Relaxed structures: Pm-3m SrTiO3(110) on F-43m LiZnP(110)

1 cell of SrTiO3(110) on 1 of LiZnP(110), with [001] along [1-10]; the film is strained by +3.1% and +3.1% in the plane and −1.7% along its normal. The learned potential PET-MAD placed the film on the substrate, for up to three pairs of terminations. DFT then relaxed up to 6 Å on each side of the interface, with the rest of the substrate held and the rest of the film rigid, and the same atoms of each slab alone.

The interface (11 Li, 21 O, 11 P, 7 Sr, 7 Ti and 11 Zn atoms), relaxed in r2SCAN+rVV10:
68
Lattice="4.023 0 0 0 5.6894 0 0 0 53.76" pbc="T T F"
Li 0.002 5.625 6.7
P 2.013 1.413 6.891
Zn 0 2.505 7.333
Zn 2.013 0.046 8.886
P 0.001 4.304 8.886
Li 2.012 2.892 8.988
P 2.012 1.417 10.943
Zn 0 2.832 10.936
Li 0.002 5.682 10.927
Zn 2.011 0 12.931
Li 2.011 2.845 12.931
P 0 4.267 12.931
Li 0 0 14.943
P 2.011 1.422 14.943
Zn 0 2.845 14.943
Zn 2.011 0 16.954
Li 2.011 2.845 16.954
P 0 4.267 16.954
Li 0 0 18.966
P 2.011 1.422 18.966
Zn 0 2.845 18.966
Zn 2.011 0 20.977
Li 2.011 2.845 20.977
P 0 4.267 20.977
P 2.01 1.418 22.979
Zn 4.021 2.834 22.991
Li 4.021 5.683 22.994
Zn 2.007 0.016 25.049
Li 2.01 2.825 25.012
P 4.02 4.27 24.977
Zn 4.022 2.741 26.874
P 2.005 1.416 27.045
Li 3.99 5.5 27.118
O 3.981 4.185 28.496
Sr 1.895 5.629 29.748
Ti 3.823 3.022 29.896
O 1.988 2.914 30.034
O 3.975 1.209 30.801
O 3.966 4.231 31.267
Ti 3.853 0.224 32.434
O 1.98 0.169 32.466
Sr 1.896 3.105 32.555
O 3.951 1.689 33.689
O 3.961 4.517 33.865
Sr 1.928 0.219 35.165
O 1.928 3.064 35.165
Ti 3.94 3.064 35.165
O 3.94 1.642 36.521
O 3.94 4.486 36.521
O 1.928 0.219 37.878
Ti 3.94 0.219 37.878
Sr 1.928 3.064 37.878
O 3.94 1.642 39.234
O 3.94 4.486 39.234
Sr 1.928 0.219 40.59
O 1.928 3.064 40.59
Ti 3.94 3.064 40.59
O 3.94 1.642 41.947
O 3.94 4.486 41.947
O 1.902 0.203 43.3
Ti 0.006 0.283 43.31
Sr 1.955 3.115 43.272
O 3.943 4.269 44.479
O 3.938 1.363 44.831
Sr 1.948 0.277 46.008
Ti 3.95 3.336 46.011
O 1.934 2.915 46.058
O 3.951 4.72 47.058

The strained slab of Pm-3m SrTiO3(110) alone (21 O, 7 Sr and 7 Ti atoms), relaxed in r2SCAN+rVV10:
35
Lattice="4.023 0 0 0 5.6894 0 0 0 32" pbc="T T F"
O 3.934 4.633 6.84
Sr 1.913 0.203 7.846
O 1.934 2.876 7.873
Ti 3.92 3.263 7.907
O 3.946 1.293 8.99
O 3.94 4.212 9.438
Ti 3.854 0.262 10.545
O 1.96 0.171 10.559
Sr 1.904 3.089 10.616
O 3.943 1.684 11.829
O 3.951 4.517 11.995
Sr 1.924 0.239 13.275
O 1.924 3.084 13.275
Ti 3.935 3.084 13.275
O 3.935 1.661 14.631
O 3.935 4.506 14.631
O 1.924 0.239 15.988
Ti 3.935 0.239 15.988
Sr 1.924 3.084 15.988
O 3.935 1.661 17.344
O 3.935 4.506 17.344
Sr 1.924 0.239 18.701
O 1.924 3.084 18.701
Ti 3.935 3.084 18.701
O 3.935 1.661 20.057
O 3.935 4.506 20.057
O 1.897 0.222 21.41
Ti 0.001 0.303 21.421
Sr 1.95 3.134 21.382
O 3.938 4.288 22.589
O 3.934 1.382 22.941
Sr 1.943 0.297 24.118
Ti 3.946 3.355 24.121
O 1.929 2.935 24.168
O 3.946 4.739 25.168
